Relaxed structures from a DFT study of an adlayer of CH3C on Si-terminated HfSi(210) (axes b < c < a)

They can include metastable forms and reference structures, such as a clean host or a free molecule. Learned potentials proposed many of the starting structures, and made any amorphous part.

A slab (C2H3Hf24Si24), relaxed in rev-vdW-DF2 with the first 20 atoms held:
53
Lattice="11.48 0 0 -4.7718 9.3161 0 0 0 22.5" pbc="T T F"
Si 0.788 1.233 6
Si 4.815 4.577 6
Si -1.598 5.891 6
Si 2.429 9.235 6
Hf 9.566 1.217 6.156
Hf 3.223 2.393 6.156
Hf 7.18 5.875 6.156
Hf 0.837 7.051 6.156
Hf 6.514 2.595 6.669
Hf 0.172 3.771 6.669
Hf 4.129 7.253 6.669
Hf -2.214 8.428 6.669
Si 4.923 0.411 6.825
Si 8.95 3.754 6.825
Si 2.537 5.069 6.825
Si 6.564 8.412 6.825
Si 2.329 3.303 8.543
Si 7.395 4.618 8.543
Si -0.057 7.961 8.543
Si 5.009 9.276 8.543
Hf 2.298 9.281 8.746
Hf 0.74 1.108 8.756
Hf 4.685 4.619 8.758
Hf -1.639 5.766 8.752
Hf 4.022 1.339 9.243
Hf 9.174 2.483 9.24
Hf 6.787 7.148 9.246
Hf 1.64 5.993 9.269
Si -2.306 8.414 9.341
Si 6.446 2.528 9.352
Si 0.079 3.754 9.361
Si 4.057 7.192 9.358
Hf 2.257 3.313 11.16
Hf 7.369 4.526 11.182
Hf 5.007 9.206 11.182
Si -2.585 6.749 11.269
Hf -0.135 7.954 11.29
Si 2.61 8.003 11.305
Si -0.135 2.077 11.352
Si 4.962 3.329 11.362
Hf 1.605 0.092 11.615
Hf 6.759 1.251 11.617
Hf 4.405 5.911 11.628
Hf -0.775 4.78 11.695
Si 3.989 1.219 12.041
Si 9.042 2.55 12.062
Si 1.754 5.816 12.118
Si 6.662 7.226 12.069
C 0.115 6.293 12.904
H -0.056 8.382 13.598
C -0.051 7.312 13.988
H -1.007 7.209 14.526
H 0.784 7.319 14.708

A slab (C2H3Hf24Si24), relaxed in rev-vdW-DF2 with the first 20 atoms held:
53
Lattice="11.48 0 0 -4.7718 9.3161 0 0 0 22.5" pbc="T T F"
Si 0.788 1.233 6
Si 4.815 4.577 6
Si -1.598 5.891 6
Si 2.429 9.235 6
Hf 9.566 1.217 6.156
Hf 3.223 2.393 6.156
Hf 7.18 5.875 6.156
Hf 0.837 7.051 6.156
Hf 6.514 2.595 6.669
Hf 0.172 3.771 6.669
Hf 4.129 7.253 6.669
Hf -2.214 8.428 6.669
Si 4.923 0.411 6.825
Si 8.95 3.754 6.825
Si 2.537 5.069 6.825
Si 6.564 8.412 6.825
Si 2.329 3.303 8.543
Si 7.395 4.618 8.543
Si -0.057 7.961 8.543
Si 5.009 9.276 8.543
Hf 4.69 4.632 8.746
Hf 2.299 9.274 8.748
Hf 0.738 1.111 8.768
Hf -1.646 5.764 8.754
Hf 4.028 1.334 9.231
Si 6.45 2.528 9.338
Hf 9.182 2.475 9.251
Hf 1.652 6 9.25
Hf 6.782 7.144 9.263
Si 0.077 3.761 9.351
Si 4.059 7.199 9.364
Si -2.314 8.413 9.359
Hf 2.226 3.335 11.18
Si 4.924 3.273 11.236
Hf -0.118 8.007 11.18
Hf 4.964 9.218 11.172
Hf 7.337 4.564 11.292
Si -2.485 6.758 11.293
Si -0.154 2.086 11.368
Si 2.562 7.999 11.369
Hf 1.618 0.129 11.633
Hf 6.753 1.258 11.611
Hf -0.775 4.759 11.628
Hf 4.379 5.913 11.681
Si 4.011 1.193 12.06
Si 9.041 2.562 12.075
Si 1.604 5.855 12.07
Si 6.702 7.332 12.098
C 6.269 5.652 12.844
H 4.268 5.654 13.865
C 5.402 5.499 14.059
H 5.441 4.486 14.486
H 5.6 6.243 14.846

A slab (C2H3Hf24Si24), relaxed in rev-vdW-DF2 with the first 20 atoms held:
53
Lattice="11.48 0 0 -4.7718 9.3161 0 0 0 22.5" pbc="T T F"
Si 0.788 1.233 6
Si 4.815 4.577 6
Si -1.598 5.891 6
Si 2.429 9.235 6
Hf 9.566 1.217 6.156
Hf 3.223 2.393 6.156
Hf 7.18 5.875 6.156
Hf 0.837 7.051 6.156
Hf 6.514 2.595 6.669
Hf 0.172 3.771 6.669
Hf 4.129 7.253 6.669
Hf -2.214 8.428 6.669
Si 4.923 0.411 6.825
Si 8.95 3.754 6.825
Si 2.537 5.069 6.825
Si 6.564 8.412 6.825
Si 2.329 3.303 8.543
Si 7.395 4.618 8.543
Si -0.057 7.961 8.543
Si 5.009 9.276 8.543
Hf 0.74 1.105 8.749
Hf 4.678 4.618 8.754
Hf -1.647 5.769 8.767
Hf 2.291 9.278 8.759
Hf 4.033 1.337 9.22
Si 6.457 2.527 9.347
Hf 9.179 2.492 9.253
Si 0.077 3.766 9.348
Hf 1.651 5.998 9.252
Hf 6.785 7.141 9.263
Si -2.311 8.421 9.347
Si 4.068 7.2 9.354
Si 4.999 3.289 11.244
Hf 7.393 4.534 11.187
Hf -0.155 8.045 11.19
Hf 4.995 9.21 11.191
Si -0.143 2.09 11.33
Hf 2.253 3.402 11.251
Si 2.586 8.036 11.326
Si -2.529 6.755 11.355
Hf 1.603 0.099 11.627
Hf 6.744 1.261 11.636
Hf -0.824 4.747 11.611
Hf 4.359 5.909 11.675
Si 4.003 1.212 12.062
Si 9.04 2.546 12.075
Si 1.515 6.001 12.064
Si 6.673 7.233 12.071
C 2.742 4.782 12.84
H 4.454 5.77 13.892
C 3.552 5.07 14.065
H 4.006 4.162 14.492
H 2.995 5.614 14.845

A slab (C4H6Hf24Si24), relaxed in rev-vdW-DF2 with the first 20 atoms held:
58
Lattice="11.48 0 0 -4.7718 9.3161 0 0 0 22.5" pbc="T T F"
Si 0.788 1.233 6
Si 4.815 4.577 6
Si -1.598 5.891 6
Si 2.429 9.235 6
Hf 9.566 1.217 6.156
Hf 3.223 2.393 6.156
Hf 7.18 5.875 6.156
Hf 0.837 7.051 6.156
Hf 6.514 2.595 6.669
Hf 0.172 3.771 6.669
Hf 4.129 7.253 6.669
Hf -2.214 8.428 6.669
Si 4.923 0.411 6.825
Si 8.95 3.754 6.825
Si 2.537 5.069 6.825
Si 6.564 8.412 6.825
Si 2.329 3.303 8.543
Si 7.395 4.618 8.543
Si -0.057 7.961 8.543
Si 5.009 9.276 8.543
Hf 0.749 1.106 8.744
Hf 4.685 4.625 8.748
Hf -1.637 5.764 8.744
Hf 2.299 9.283 8.748
Hf 9.171 2.488 9.237
Hf 6.785 7.146 9.237
Hf 4.022 1.336 9.267
Si 0.082 3.751 9.348
Hf 1.636 5.994 9.267
Si -2.304 8.409 9.348
Si 6.44 2.529 9.353
Si 4.054 7.187 9.353
Hf 7.392 4.538 11.177
Hf 5.006 9.196 11.177
Si -0.186 2.088 11.265
Hf 2.262 3.27 11.269
Si 5.003 3.359 11.303
Si -2.572 6.746 11.265
Hf -0.124 7.928 11.269
Si 2.617 8.017 11.303
Hf 6.812 1.265 11.621
Hf 4.426 5.923 11.621
Hf 1.62 0.12 11.676
Hf -0.766 4.778 11.676
Si 4.148 1.193 12.083
Si 9.056 2.569 12.074
Si 1.762 5.851 12.083
Si 6.67 7.227 12.074
C 2.522 1.625 12.9
C 0.136 6.283 12.9
H 2.223 3.732 13.5
H -0.162 8.391 13.5
C 2.307 2.674 13.938
C -0.08 7.332 13.937
H 1.36 2.545 14.486
H -1.027 7.204 14.485
H 3.144 2.781 14.647
H 0.757 7.438 14.647

A slab (C4H6Hf24Si24), relaxed in rev-vdW-DF2 with the first 20 atoms held:
58
Lattice="11.48 0 0 -4.7718 9.3161 0 0 0 22.5" pbc="T T F"
Si 0.788 1.233 6
Si 4.815 4.577 6
Si -1.598 5.891 6
Si 2.429 9.235 6
Hf 9.566 1.217 6.156
Hf 3.223 2.393 6.156
Hf 7.18 5.875 6.156
Hf 0.837 7.051 6.156
Hf 6.514 2.595 6.669
Hf 0.172 3.771 6.669
Hf 4.129 7.253 6.669
Hf -2.214 8.428 6.669
Si 4.923 0.411 6.825
Si 8.95 3.754 6.825
Si 2.537 5.069 6.825
Si 6.564 8.412 6.825
Si 2.329 3.303 8.543
Si 7.395 4.618 8.543
Si -0.057 7.961 8.543
Si 5.009 9.276 8.543
Hf 0.749 1.106 8.744
Hf 4.685 4.625 8.748
Hf -1.636 5.764 8.744
Hf 2.299 9.283 8.748
Hf 9.171 2.488 9.237
Hf 6.785 7.146 9.237
Hf 4.022 1.336 9.266
Si 0.082 3.751 9.349
Hf 1.636 5.994 9.266
Si -2.304 8.409 9.348
Si 6.44 2.529 9.353
Si 4.054 7.187 9.354
Hf 7.393 4.537 11.177
Hf 5.006 9.196 11.177
Si -0.186 2.089 11.266
Hf 2.263 3.269 11.268
Si 5.003 3.358 11.303
Si -2.572 6.746 11.264
Hf -0.124 7.928 11.268
Si 2.617 8.017 11.303
Hf 6.812 1.265 11.62
Hf 4.426 5.922 11.621
Hf 1.619 0.119 11.676
Hf -0.766 4.779 11.677
Si 4.148 1.193 12.083
Si 9.056 2.568 12.075
Si 1.761 5.85 12.082
Si 6.669 7.226 12.073
C 2.522 1.622 12.902
C 0.136 6.284 12.9
H 2.21 3.729 13.498
H -0.155 8.394 13.497
C 2.303 2.672 13.938
C -0.074 7.336 13.936
H 1.358 2.54 14.49
H -1.02 7.211 14.487
H 3.143 2.786 14.644
H 0.766 7.442 14.643

A slab (C4H6Hf24Si24), relaxed in rev-vdW-DF2 with the first 20 atoms held:
58
Lattice="11.48 0 0 -4.7718 9.3161 0 0 0 22.5" pbc="T T F"
Si 0.788 1.233 6
Si 4.815 4.577 6
Si -1.598 5.891 6
Si 2.429 9.235 6
Hf 9.566 1.217 6.156
Hf 3.223 2.393 6.156
Hf 7.18 5.875 6.156
Hf 0.837 7.051 6.156
Hf 6.514 2.595 6.669
Hf 0.172 3.771 6.669
Hf 4.129 7.253 6.669
Hf -2.214 8.428 6.669
Si 4.923 0.411 6.825
Si 8.95 3.754 6.825
Si 2.537 5.069 6.825
Si 6.564 8.412 6.825
Si 2.329 3.303 8.543
Si 7.395 4.618 8.543
Si -0.057 7.961 8.543
Si 5.009 9.276 8.543
Hf 0.75 1.106 8.744
Hf 4.685 4.624 8.748
Hf -1.637 5.764 8.744
Hf 2.299 9.283 8.748
Hf 9.171 2.488 9.237
Hf 6.786 7.146 9.237
Hf 4.022 1.336 9.266
Si 0.082 3.751 9.348
Hf 1.637 5.994 9.266
Si -2.304 8.409 9.349
Si 6.44 2.529 9.354
Si 4.054 7.187 9.353
Hf 7.392 4.538 11.177
Hf 5.006 9.196 11.177
Si -0.186 2.088 11.266
Hf 2.262 3.27 11.268
Si 5.003 3.358 11.303
Si -2.572 6.746 11.265
Hf -0.123 7.928 11.268
Si 2.617 8.017 11.303
Hf 6.812 1.265 11.621
Hf 4.426 5.923 11.621
Hf 1.62 0.12 11.677
Hf -0.766 4.778 11.676
Si 4.147 1.193 12.082
Si 9.056 2.568 12.074
Si 1.762 5.851 12.082
Si 6.67 7.227 12.074
C 2.522 1.625 12.9
C 0.136 6.283 12.9
H 2.223 3.732 13.503
H -0.158 8.391 13.502
C 2.308 2.674 13.939
C -0.077 7.332 13.938
H 1.364 2.543 14.491
H -1.024 7.205 14.488
H 3.148 2.78 14.646
H 0.761 7.436 14.647

A slab (C4H6Hf24Si24), relaxed in rev-vdW-DF2 with the first 20 atoms held:
58
Lattice="11.48 0 0 -4.7718 9.3161 0 0 0 22.5" pbc="T T F"
Si 0.788 1.233 6
Si 4.815 4.577 6
Si -1.598 5.891 6
Si 2.429 9.235 6
Hf 9.566 1.217 6.156
Hf 3.223 2.393 6.156
Hf 7.18 5.875 6.156
Hf 0.837 7.051 6.156
Hf 6.514 2.595 6.669
Hf 0.172 3.771 6.669
Hf 4.129 7.253 6.669
Hf -2.214 8.428 6.669
Si 4.923 0.411 6.825
Si 8.95 3.754 6.825
Si 2.537 5.069 6.825
Si 6.564 8.412 6.825
Si 2.329 3.303 8.543
Si 7.395 4.618 8.543
Si -0.057 7.961 8.543
Si 5.009 9.276 8.543
Hf 4.688 4.633 8.74
Hf 2.303 9.284 8.736
Hf 0.743 1.105 8.759
Hf -1.645 5.763 8.756
Hf 4.026 1.333 9.227
Hf 1.655 5.993 9.244
Si 6.448 2.534 9.345
Hf 9.179 2.476 9.272
Hf 6.784 7.139 9.256
Si 0.074 3.755 9.354
Si 4.058 7.204 9.353
Si -2.317 8.413 9.354
Hf 2.256 3.348 11.175
Si 4.935 3.286 11.245
Hf -0.123 8.011 11.175
Si -0.103 2.109 11.315
Hf 7.326 4.591 11.261
Si -2.473 6.759 11.288
Si 2.55 7.95 11.28
Hf 4.945 9.252 11.28
Hf 1.641 0.138 11.628
Hf -0.736 4.79 11.633
Hf 6.786 1.258 11.668
Hf 4.386 5.918 11.66
Si 4.017 1.195 12.065
Si 9.103 2.698 12.133
Si 1.627 5.856 12.077
Si 6.729 7.319 12.059
C 6.286 5.66 12.837
C 8.52 1.089 12.903
H 5.303 8.984 13.569
H 4.279 5.744 13.849
C 9.229 0.323 13.972
C 5.404 5.532 14.042
H 5.4 4.516 14.465
H 3.792 8.936 14.5
H 9.75 0.968 14.7
H 5.632 6.261 14.837

A slab (C8H12Hf24Si24), relaxed in rev-vdW-DF2 with the first 20 atoms held:
68
Lattice="11.48 0 0 -4.7718 9.3161 0 0 0 22.5" pbc="T T F"
Si 0.788 1.233 6
Si 4.815 4.577 6
Si -1.598 5.891 6
Si 2.429 9.235 6
Hf 9.566 1.217 6.156
Hf 3.223 2.393 6.156
Hf 7.18 5.875 6.156
Hf 0.837 7.051 6.156
Hf 6.514 2.595 6.669
Hf 0.172 3.771 6.669
Hf 4.129 7.253 6.669
Hf -2.214 8.428 6.669
Si 4.923 0.411 6.825
Si 8.95 3.754 6.825
Si 2.537 5.069 6.825
Si 6.564 8.412 6.825
Si 2.329 3.303 8.543
Si 7.395 4.618 8.543
Si -0.057 7.961 8.543
Si 5.009 9.276 8.543
Hf 0.748 1.114 8.737
Hf 4.69 4.631 8.726
Hf -1.638 5.772 8.737
Hf 2.304 9.289 8.726
Hf 9.171 2.469 9.236
Hf 6.785 7.127 9.236
Hf 4.026 1.335 9.263
Si 6.442 2.527 9.347
Hf 1.64 5.994 9.263
Si 4.057 7.185 9.347
Si 0.062 3.761 9.35
Si -2.323 8.419 9.35
Si -0.161 2.13 11.195
Si 4.969 3.328 11.179
Si -2.547 6.788 11.195
Si 2.583 7.986 11.179
Hf 2.259 3.277 11.272
Hf 7.327 4.603 11.257
Hf -0.127 7.935 11.272
Hf 4.941 9.261 11.257
Hf 1.647 0.179 11.68
Hf 6.827 1.278 11.692
Hf -0.739 4.837 11.68
Hf 4.442 5.936 11.691
Si 4.169 1.208 12.092
Si 9.088 2.739 12.115
Si 1.784 5.867 12.092
Si 6.702 7.397 12.115
C 8.732 1.044 12.862
C 2.568 1.663 12.918
C 6.346 5.703 12.862
C 0.182 6.321 12.918
H 2.107 3.745 13.49
H -0.28 8.403 13.49
H 6.712 1.043 13.854
C 2.324 2.713 13.948
H 4.326 5.702 13.854
C -0.063 7.371 13.948
C 7.851 0.885 14.061
C 5.465 5.545 14.061
H 1.419 2.523 14.548
H 5.499 4.53 14.488
H -0.967 7.181 14.548
H 3.113 9.187 14.487
H 3.183 2.911 14.61
H 0.797 7.57 14.61
H 8.028 1.628 14.855
H 5.642 6.288 14.854

A slab (C8H12Hf24Si24), relaxed in rev-vdW-DF2 with the first 20 atoms held:
68
Lattice="11.48 0 0 -4.7718 9.3161 0 0 0 22.5" pbc="T T F"
Si 0.788 1.233 6
Si 4.815 4.577 6
Si -1.598 5.891 6
Si 2.429 9.235 6
Hf 9.566 1.217 6.156
Hf 3.223 2.393 6.156
Hf 7.18 5.875 6.156
Hf 0.837 7.051 6.156
Hf 6.514 2.595 6.669
Hf 0.172 3.771 6.669
Hf 4.129 7.253 6.669
Hf -2.214 8.428 6.669
Si 4.923 0.411 6.825
Si 8.95 3.754 6.825
Si 2.537 5.069 6.825
Si 6.564 8.412 6.825
Si 2.329 3.303 8.543
Si 7.395 4.618 8.543
Si -0.057 7.961 8.543
Si 5.009 9.276 8.543
Hf 0.744 1.112 8.736
Hf 4.69 4.622 8.731
Hf -1.642 5.77 8.736
Hf 2.304 9.28 8.731
Hf 4.024 1.343 9.243
Hf 9.182 2.481 9.247
Hf 1.638 6.001 9.244
Hf 6.796 7.139 9.247
Si 6.449 2.52 9.351
Si 0.068 3.768 9.35
Si 4.063 7.178 9.351
Si -2.318 8.426 9.35
Si -0.159 2.125 11.189
Si 4.981 3.29 11.179
Si -2.545 6.783 11.189
Si 2.596 7.948 11.179
Hf 2.265 3.261 11.258
Hf 7.321 4.593 11.259
Hf -0.121 7.919 11.258
Hf 4.935 9.252 11.259
Hf 1.65 0.159 11.69
Hf 6.833 1.25 11.682
Hf -0.736 4.817 11.69
Hf 4.447 5.908 11.682
Si 4.172 1.143 12.111
Si 9.103 2.72 12.113
Si 1.786 5.802 12.112
Si 6.717 7.379 12.114
C 8.736 1.039 12.868
C 2.594 1.827 12.868
C 6.349 5.697 12.868
C 0.207 6.484 12.868
H 6.71 0.985 13.846
H 4.323 5.641 13.845
H 1.355 0.227 13.85
H -1.032 4.885 13.85
C 7.848 0.856 14.061
C 1.927 1.22 14.064
C 5.461 5.514 14.061
C -0.459 5.878 14.064
H 1.139 1.86 14.488
H 5.511 4.498 14.482
H -1.248 6.518 14.488
H 3.126 9.157 14.483
H 2.622 0.906 14.86
H 8.005 1.6 14.859
H 0.235 5.564 14.86
H 5.618 6.257 14.859

A slab (C8H12Hf24Si24), relaxed in rev-vdW-DF2 with the first 20 atoms held:
68
Lattice="11.48 0 0 -4.7718 9.3161 0 0 0 22.5" pbc="T T F"
Si 0.788 1.233 6
Si 4.815 4.577 6
Si -1.598 5.891 6
Si 2.429 9.235 6
Hf 9.566 1.217 6.156
Hf 3.223 2.393 6.156
Hf 7.18 5.875 6.156
Hf 0.837 7.051 6.156
Hf 6.514 2.595 6.669
Hf 0.172 3.771 6.669
Hf 4.129 7.253 6.669
Hf -2.214 8.428 6.669
Si 4.923 0.411 6.825
Si 8.95 3.754 6.825
Si 2.537 5.069 6.825
Si 6.564 8.412 6.825
Si 2.329 3.303 8.543
Si 7.395 4.618 8.543
Si -0.057 7.961 8.543
Si 5.009 9.276 8.543
Hf 0.753 1.111 8.733
Hf 4.69 4.635 8.725
Hf -1.635 5.764 8.736
Hf 2.305 9.287 8.725
Hf 4.014 1.336 9.249
Hf 6.779 7.133 9.238
Si 6.439 2.523 9.344
Hf 9.177 2.47 9.253
Hf 1.641 5.994 9.262
Si -2.322 8.412 9.346
Si 0.072 3.756 9.352
Si 4.054 7.192 9.351
Si -0.151 2.126 11.223
Si 4.979 3.321 11.185
Hf 7.343 4.592 11.248
Si -2.52 6.775 11.194
Si 2.597 7.989 11.208
Hf 2.271 3.285 11.259
Hf -0.112 7.94 11.274
Hf 4.959 9.264 11.268
Hf 1.666 0.177 11.675
Hf 6.854 1.272 11.675
Hf -0.721 4.829 11.685
Hf 4.45 5.931 11.681
Si 4.175 1.196 12.089
Si 9.116 2.726 12.144
Si 1.791 5.865 12.088
Si 6.74 7.363 12.063
C 6.355 5.702 12.847
C 8.557 1.115 12.932
C 2.561 1.657 12.918
C 0.192 6.314 12.924
H 2.212 3.764 13.491
H -0.231 8.407 13.493
H 5.35 9.017 13.58
H 4.341 5.716 13.849
C 2.362 2.721 13.945
C 9.294 0.367 13.996
C -0.042 7.369 13.951
C 5.479 5.55 14.05
H 1.445 2.573 14.539
H 5.511 4.537 14.48
H -0.954 7.192 14.544
H 3.225 2.867 14.615
H 0.817 7.553 14.618
H 3.869 8.993 14.557
H 9.835 1.023 14.699
H 5.667 6.293 14.843

A slab (C8H12Hf24Si24), relaxed in rev-vdW-DF2 with the first 20 atoms held:
68
Lattice="11.48 0 0 -4.7718 9.3161 0 0 0 22.5" pbc="T T F"
Si 0.788 1.233 6
Si 4.815 4.577 6
Si -1.598 5.891 6
Si 2.429 9.235 6
Hf 9.566 1.217 6.156
Hf 3.223 2.393 6.156
Hf 7.18 5.875 6.156
Hf 0.837 7.051 6.156
Hf 6.514 2.595 6.669
Hf 0.172 3.771 6.669
Hf 4.129 7.253 6.669
Hf -2.214 8.428 6.669
Si 4.923 0.411 6.825
Si 8.95 3.754 6.825
Si 2.537 5.069 6.825
Si 6.564 8.412 6.825
Si 2.329 3.303 8.543
Si 7.395 4.618 8.543
Si -0.057 7.961 8.543
Si 5.009 9.276 8.543
Hf 0.749 1.111 8.736
Hf 4.686 4.626 8.731
Hf -1.643 5.773 8.735
Hf 2.308 9.286 8.726
Hf 4.023 1.334 9.247
Hf 9.172 2.47 9.233
Hf 6.794 7.139 9.25
Si 6.442 2.522 9.344
Si 0.06 3.769 9.344
Hf 1.64 6.005 9.26
Si 4.064 7.183 9.355
Si -2.316 8.419 9.354
Si -0.16 2.132 11.178
Hf 2.258 3.273 11.249
Si 4.979 3.316 11.172
Si -2.544 6.785 11.207
Si 2.589 7.965 11.185
Hf 7.325 4.6 11.258
Hf -0.118 7.925 11.279
Hf 4.939 9.261 11.258
Hf 1.646 0.168 11.681
Hf 6.833 1.269 11.678
Hf -0.734 4.834 11.681
Hf 4.442 5.921 11.701
Si 4.165 1.189 12.064
Si 9.091 2.732 12.11
Si 1.791 5.829 12.134
Si 6.711 7.393 12.115
C 8.733 1.035 12.864
C 2.599 1.835 12.857
C 6.351 5.715 12.869
C 0.176 6.31 12.929
H -0.248 8.388 13.531
H 1.366 0.237 13.847
H 6.711 1.061 13.849
H 4.33 5.617 13.851
C -0.059 7.346 13.976
C 7.846 0.892 14.061
C 1.943 1.227 14.058
C 5.473 5.518 14.064
H 1.162 1.869 14.492
H 5.544 4.506 14.49
H 3.098 9.196 14.494
H -0.971 7.157 14.567
H 0.799 7.513 14.649
H 2.645 0.912 14.847
H 8.029 1.638 14.851
H 5.614 6.269 14.858

A slab (C12H18Hf24Si24), relaxed in rev-vdW-DF2 with the first 20 atoms held:
78
Lattice="11.48 0 0 -4.7718 9.3161 0 0 0 22.5" pbc="T T F"
Si 0.788 1.233 6
Si 4.815 4.577 6
Si -1.598 5.891 6
Si 2.429 9.235 6
Hf 9.566 1.217 6.156
Hf 3.223 2.393 6.156
Hf 7.18 5.875 6.156
Hf 0.837 7.051 6.156
Hf 6.514 2.595 6.669
Hf 0.172 3.771 6.669
Hf 4.129 7.253 6.669
Hf -2.214 8.428 6.669
Si 4.923 0.411 6.825
Si 8.95 3.754 6.825
Si 2.537 5.069 6.825
Si 6.564 8.412 6.825
Si 2.329 3.303 8.543
Si 7.395 4.618 8.543
Si -0.057 7.961 8.543
Si 5.009 9.276 8.543
Hf 0.733 1.104 8.73
Hf 4.692 4.616 8.718
Hf -1.654 5.762 8.73
Hf 2.306 9.274 8.718
Hf 4.039 1.338 9.263
Si 6.455 2.505 9.33
Hf 9.173 2.497 9.266
Si 0.068 3.792 9.332
Hf 1.653 5.996 9.263
Si 4.069 7.163 9.33
Hf 6.787 7.155 9.266
Si -2.318 8.45 9.332
Si -0.133 2.161 11.089
Si 4.992 3.304 11.14
Si -2.519 6.819 11.089
Si 2.606 7.962 11.14
Hf 2.279 3.3 11.289
Hf 7.428 4.502 11.313
Hf -0.107 7.958 11.289
Hf 5.043 9.161 11.314
Hf 1.641 0.177 11.712
Hf 6.826 1.221 11.667
Hf -0.745 4.835 11.712
Hf 4.441 5.879 11.667
Si 4.186 1.218 12.101
Si 9.148 2.576 12.097
Si 1.8 5.876 12.101
Si 6.763 7.234 12.097
C 8.685 0.973 12.835
C 6.299 5.631 12.834
C 2.593 1.691 12.91
C 8.972 4.212 12.937
C 0.207 6.349 12.91
C 6.585 8.87 12.937
H 1.993 3.743 13.477
H -0.393 8.401 13.477
H 6.7 0.834 13.84
H 4.314 5.494 13.841
C 2.296 2.73 13.936
C -0.091 7.387 13.936
C 7.841 0.755 14.048
C 5.455 5.415 14.048
C 8.913 4.477 14.429
C 6.53 9.138 14.428
H 5.552 4.398 14.465
H -0.974 7.143 14.55
H 3.167 9.055 14.464
H 11.003 0.871 14.604
H 1.413 2.486 14.551
H 3.147 2.989 14.588
H 8.615 5.526 14.605
H 0.759 7.646 14.589
H 7.985 1.496 14.851
H 8.159 3.854 14.944
H -1.603 4.315 14.945
H 5.6 6.156 14.851
H 5.778 8.515 14.946
H -3.985 8.977 14.942

A slab (C12H18Hf24Si24), relaxed in rev-vdW-DF2 with the first 20 atoms held:
78
Lattice="11.48 0 0 -4.7718 9.3161 0 0 0 22.5" pbc="T T F"
Si 0.788 1.233 6
Si 4.815 4.577 6
Si -1.598 5.891 6
Si 2.429 9.235 6
Hf 9.566 1.217 6.156
Hf 3.223 2.393 6.156
Hf 7.18 5.875 6.156
Hf 0.837 7.051 6.156
Hf 6.514 2.595 6.669
Hf 0.172 3.771 6.669
Hf 4.129 7.253 6.669
Hf -2.214 8.428 6.669
Si 4.923 0.411 6.825
Si 8.95 3.754 6.825
Si 2.537 5.069 6.825
Si 6.564 8.412 6.825
Si 2.329 3.303 8.543
Si 7.395 4.618 8.543
Si -0.057 7.961 8.543
Si 5.009 9.276 8.543
Hf 0.732 1.104 8.731
Hf 4.692 4.616 8.718
Hf -1.653 5.762 8.731
Hf 2.306 9.274 8.718
Hf 4.039 1.338 9.262
Si 6.455 2.505 9.33
Hf 9.173 2.497 9.266
Si 0.068 3.792 9.332
Hf 1.653 5.996 9.262
Si 4.069 7.163 9.33
Hf 6.787 7.155 9.266
Si -2.318 8.45 9.332
Si -0.133 2.161 11.09
Si 4.992 3.304 11.14
Si -2.518 6.819 11.09
Si 2.606 7.963 11.14
Hf 2.279 3.299 11.289
Hf 7.428 4.503 11.314
Hf -0.107 7.957 11.289
Hf 5.042 9.161 11.314
Hf 1.642 0.176 11.712
Hf 6.827 1.222 11.667
Hf -0.744 4.834 11.712
Hf 4.441 5.879 11.667
Si 4.186 1.217 12.099
Si 9.149 2.576 12.097
Si 1.8 5.875 12.098
Si 6.763 7.234 12.097
C 8.685 0.973 12.835
C 6.298 5.631 12.835
C 2.595 1.69 12.911
C 8.97 4.212 12.936
C 0.209 6.347 12.911
C 6.584 8.87 12.937
H 1.99 3.744 13.471
H -0.391 8.401 13.475
H 6.698 0.844 13.84
H 4.313 5.504 13.841
C 2.296 2.732 13.933
C -0.088 7.388 13.935
C 7.839 0.763 14.049
C 5.454 5.422 14.049
C 8.916 4.482 14.428
C 6.531 9.139 14.428
H 1.414 2.489 14.548
H 5.547 4.407 14.47
H 3.161 9.064 14.469
H 11.002 0.872 14.601
H 3.147 2.995 14.583
H 8.616 5.531 14.601
H -0.97 7.145 14.55
H 0.764 7.648 14.585
H 7.985 1.507 14.849
H 5.601 6.166 14.849
H 8.163 3.859 14.946
H -1.6 4.321 14.942
H 5.779 8.516 14.947
H -3.984 8.979 14.941

A slab (C12H18Hf24Si24), relaxed in rev-vdW-DF2 with the first 20 atoms held:
78
Lattice="11.48 0 0 -4.7718 9.3161 0 0 0 22.5" pbc="T T F"
Si 0.788 1.233 6
Si 4.815 4.577 6
Si -1.598 5.891 6
Si 2.429 9.235 6
Hf 9.566 1.217 6.156
Hf 3.223 2.393 6.156
Hf 7.18 5.875 6.156
Hf 0.837 7.051 6.156
Hf 6.514 2.595 6.669
Hf 0.172 3.771 6.669
Hf 4.129 7.253 6.669
Hf -2.214 8.428 6.669
Si 4.923 0.411 6.825
Si 8.95 3.754 6.825
Si 2.537 5.069 6.825
Si 6.564 8.412 6.825
Si 2.329 3.303 8.543
Si 7.395 4.618 8.543
Si -0.057 7.961 8.543
Si 5.009 9.276 8.543
Hf 4.69 4.625 8.716
Hf -1.669 5.784 8.734
Hf 2.3 9.263 8.721
Hf 0.731 1.113 8.753
Hf 1.679 6.009 9.216
Hf 6.787 7.144 9.232
Hf 4.031 1.329 9.302
Si 6.474 2.502 9.329
Hf 9.186 2.513 9.307
Si 0.083 3.819 9.316
Si 4.091 7.165 9.319
Si -2.329 8.459 9.393
Si -0.111 2.215 11.099
Si 5.043 3.327 11.136
Si 2.653 7.913 11.134
Hf 2.304 3.411 11.241
Si -2.425 6.844 11.216
Hf -0.059 8.089 11.233
Hf 7.49 4.529 11.298
Hf 5.081 9.206 11.366
Hf 4.409 5.885 11.647
Hf 6.886 1.228 11.702
Hf -0.733 4.831 11.671
Hf 1.62 0.247 11.826
Si 6.769 7.141 12.001
Si 4.118 1.299 12.084
Si 9.184 2.614 12.137
Si 1.662 5.914 12.085
C 6.289 5.552 12.805
C 5.343 0.137 12.884
C 2.578 1.876 12.911
C 6.544 8.755 12.895
C 8.648 1.052 12.963
C 9.231 4.276 13.039
H 4.289 5.537 13.813
C 5.425 5.418 14.018
H -3.091 9.124 14.079
C -4.208 8.944 14.2
C 2.452 2.424 14.324
C 8.748 0.746 14.447
C 0.601 9.141 14.371
H 2.965 3.393 14.458
H 5.48 4.42 14.482
C 8.796 4.366 14.484
H 1.393 2.592 14.592
H 1.316 8.324 14.57
H 3.941 8.972 14.621
H 7.887 3.787 14.725
H 8.582 5.419 14.738
H -0.38 8.799 14.748
H 0.203 0.492 14.778
H 5.597 6.189 14.787
H 7.242 8.044 14.839
H 9.683 1.116 14.897
H 5.678 0.685 14.993
H 7.92 1.189 15.025
H 2.875 1.735 15.078
H -1.884 4.027 15.167
